Relaxed structures from a DFT study of these cases:
- the reaction Al(py)* + pyridine(g) → Al(py)2* (py = pyridine) at a top Al atom (originally bonded to 4 F and 2 O) on amorphous AlOF
- the reaction Al(py)2* + 3 F* → Al vacancy + AlF3(py)2(g) (py = pyridine) at a top Al atom (originally bonded to 4 F and 2 O) on amorphous AlOF
- the reaction Al* + 3 F* → Al vacancy + AlF3(g) at a top Al atom (originally bonded to 4 F and 2 O) on amorphous AlOF
- the reaction Al* + 3 F* + 2 pyridine(g) → Al vacancy + AlF3(py)2(g) (py = pyridine) at a top Al atom (originally bonded to 4 F and 2 O) on amorphous AlOF
- the vacancy left by removing a top Al atom (originally bonded to 4 F and 2 O) and 3 F on amorphous AlOF
- a top Al atom (originally bonded to 4 F and 2 O) carrying 1 py (py = pyridine) on amorphous AlOF
- a top Al atom (originally bonded to 4 F and 2 O) carrying 2 py (py = pyridine) on amorphous AlOF

They can include metastable forms and reference structures, such as a clean host or a free molecule. Learned potentials proposed many of the starting structures, and made any amorphous part.

A slab (Al36C10F36H10N2O36), relaxed in r2SCAN+rVV10 with the first 50 atoms held:
130
Lattice="11.8 0 0 0 11.8 0 0 0 30" pbc="T T F"
F 10.697 7.894 6
F 9.956 0.698 6.312
F 0.081 10.541 6.388
F 7.578 2.884 6.626
F 10.168 3.12 6.922
Al 11.182 9.065 7.038
F 0.736 4.896 7.112
F 4.406 11.67 7.09
F 0.494 1.266 7.216
F 5.581 4.692 7.21
Al 8.903 1.732 7.39
Al 10.992 11.716 7.613
F 3.149 5.864 7.743
O 7.801 0.434 7.751
O 10.007 10.14 7.834
Al 11.315 3.894 7.93
F 7.989 8.231 7.868
F 2.638 10.022 7.952
Al 6.657 3.512 8.078
O 0.449 8.503 8.326
O 5.63 2.116 8.474
Al 1.987 4.706 8.517
Al 3.735 11.307 8.586
O 10.121 1.186 8.706
Al 4.669 5.369 8.722
Al 6.506 0.613 8.793
F 8.25 3.054 8.789
O 0.904 3.211 8.783
F 10.396 4.955 8.819
Al 1.187 1.349 8.881
O 0.516 11.398 8.9
O 2.969 1.115 9.017
O 3.532 3.892 8.958
O 5.281 7.063 9.12
Al 8.951 9.459 9.069
Al 6.886 7.761 9.151
Al 1.305 9.852 9.228
F 1.041 6.029 9.378
O 5.343 11.234 9.398
Al 4.187 2.355 9.492
O 6.14 4.533 9.494
Al 11.675 7.544 9.806
O 9.956 8.141 9.762
O 7.263 9.385 9.835
O 7.86 6.577 10.014
F 2.766 10.49 10.148
Al 9.255 0.782 10.188
F 3.42 5.972 10.242
F 9.342 10.8 10.253
O 7.462 0.971 10.381
F 0.668 1.45 10.61
O 0.777 8.859 10.706
Al 5.976 10.284 10.826
Al 7.047 5.268 10.94
Al 4.509 7.194 10.913
Al 9.313 6.933 11.013
O 4.956 8.884 11.038
O 4.837 1.885 11.061
O 11.065 6.382 11.139
Al 6.547 2.126 11.533
F 2.279 3.204 11.484
O 9.964 1.152 11.696
O 5.674 6.139 11.701
F 11.607 3.529 12.007
O 6.622 3.818 12.051
O 4.715 11.046 12.068
Al 0.913 2.086 12.201
O 8.429 5.743 12.18
O 3.288 7.725 12.242
F 7.313 10.313 12.156
F 2.515 0.917 12.256
Al 3.779 9.504 12.309
Al 11.692 5.309 12.365
O 9.092 8.089 12.354
Al 0.59 9.24 12.404
Al 4.453 0.92 12.61
O 1.594 5.32 12.792
O 10.84 10.086 12.757
Al 10.528 0.051 12.881
O 2.091 10.123 12.89
O 6.307 1.176 13.02
Al 2.797 3.955 13.011
Al 8.885 9.679 13.036
Al 5.676 5.057 13.14
O 0.335 0.725 13.243
F 4.015 2.645 13.334
F 0.779 7.759 13.274
Al 2.613 6.636 13.409
O 3.932 5.189 13.498
Al 8.126 7.01 13.452
O 8.962 11.388 13.716
F 1.572 2.892 13.765
F 10.835 5.396 13.791
Al 1.882 11.649 13.792
F 4.833 9.127 13.903
Al 7.466 0.456 14.097
O 6.586 6.287 14.116
F 3.609 0.302 14.181
O 7.799 8.743 14.23
F 6.203 4.033 14.766
Al 6.275 9.253 14.844
F 6.478 11.006 14.897
F 2.65 7.024 15.04
F 8.747 6.277 15.082
H 10.059 4.415 15.239
F 7.862 1.502 15.323
Al 7.27 5.292 15.426
F 1.41 11.335 15.365
H 4.523 5.808 15.804
C 9.672 3.796 16.041
H 11.455 2.652 16.282
N 8.399 4.022 16.423
F 5.931 8.815 16.401
C 10.448 2.819 16.64
C 4.933 6.131 16.752
N 6.256 5.968 16.939
C 7.871 3.27 17.404
H 3.08 6.856 17.483
H 6.829 3.447 17.638
C 9.911 2.068 17.673
C 4.128 6.718 17.709
C 8.601 2.306 18.066
C 6.82 6.405 18.079
H 10.499 1.295 18.151
H 7.892 6.273 18.164
H 8.13 1.726 18.848
C 4.707 7.156 18.889
C 6.076 6.998 19.076
H 4.105 7.636 19.65
H 6.568 7.346 19.974
